Relaxed structures: Co6TiSi4

In Co6TiSi4, a fraction x of the Ti atoms was replaced by Hf. Every composition used one cell of 22 atoms with 2 of these sites, and the atoms and the lattice relaxed.

Co6TiSi4 (P-6m2), relaxed in r2SCAN-L (VASP):
{"group": "P-6m2", "cell": {"a": 6.483, "c": 3.476}, "sites": [["Co", "3j", 0.5338, 0.0677, 0], ["Co", "3k", 0.2002, 0.4004, 0.5], ["Si", "1c", "1/3", "2/3", 0], ["Si", "3k", 0.3889, 0.1945, 0.5], ["Ti", "1a", 0, 0, 0]]}

Co6TiSi4 (P-6m2), relaxed in r2SCAN+rVV10 (VASP):
{"group": "P-6m2", "cell": {"a": 6.443, "c": 3.464}, "sites": [["Co", "3j", 0.5337, 0.0674, 0], ["Co", "3k", 0.2004, 0.4009, 0.5], ["Si", "1c", "1/3", "2/3", 0], ["Si", "3k", 0.39, 0.195, 0.5], ["Ti", "1a", 0, 0, 0]]}

Co12HfTiSi8 (P-6m2), relaxed in PBEsol (VASP):
{"group": "P-6m2", "cell": {"a": 6.455, "c": 6.967}, "sites": [["Co", "3j", 0.5339, 0.0679, 0], ["Co", "3k", 0.5338, 0.0676, 0.5], ["Co", "6n", 0.201, 0.4021, 0.2514], ["Hf", "1a", 0, 0, 0], ["Si", "1c", "1/3", "2/3", 0], ["Si", "1d", "1/3", "2/3", 0.5], ["Si", "6n", 0.3911, 0.1955, 0.2519], ["Ti", "1b", 0, 0, 0.5]]}

Co12HfTiSi8 (P-6m2), relaxed in r2SCAN-L (VASP):
{"group": "P-6m2", "cell": {"a": 6.489, "c": 6.997}, "sites": [["Co", "3j", 0.5338, 0.0676, 0], ["Co", "3k", 0.5337, 0.0675, 0.5], ["Co", "6n", 0.2009, 0.4017, 0.2514], ["Hf", "1a", 0, 0, 0], ["Si", "1c", "1/3", "2/3", 0], ["Si", "1d", "1/3", "2/3", 0.5], ["Si", "6n", 0.3911, 0.1956, 0.2519], ["Ti", "1b", 0, 0, 0.5]]}

Co12HfTiSi8 (P-6m2), relaxed in r2SCAN+rVV10 (VASP):
{"group": "P-6m2", "cell": {"a": 6.448, "c": 6.974}, "sites": [["Co", "3j", 0.5337, 0.0673, 0], ["Co", "3k", 0.5336, 0.0673, 0.5], ["Co", "6n", 0.2011, 0.4022, 0.2515], ["Hf", "1a", 0, 0, 0], ["Si", "1c", "1/3", "2/3", 0], ["Si", "1d", "1/3", "2/3", 0.5], ["Si", "6n", 0.392, 0.196, 0.2519], ["Ti", "1b", 0, 0, 0.5]]}

Co6HfSi4 (P-6m2), relaxed in r2SCAN (VASP):
{"group": "P-6m2", "cell": {"a": 6.464, "c": 3.517}, "sites": [["Co", "3j", 0.5336, 0.0672, 0], ["Co", "3k", 0.2018, 0.4035, 0.5], ["Hf", "1a", 0, 0, 0], ["Si", "1c", "1/3", "2/3", 0], ["Si", "3k", 0.394, 0.197, 0.5]]}

Co6HfSi4 (P-6m2), relaxed in PBEsol (VASP):
{"group": "P-6m2", "cell": {"a": 6.459, "c": 3.508}, "sites": [["Co", "3j", 0.5338, 0.0677, 0], ["Co", "3k", 0.2017, 0.4033, 0.5], ["Hf", "1a", 0, 0, 0], ["Si", "1c", "1/3", "2/3", 0], ["Si", "3k", 0.3931, 0.1966, 0.5]]}
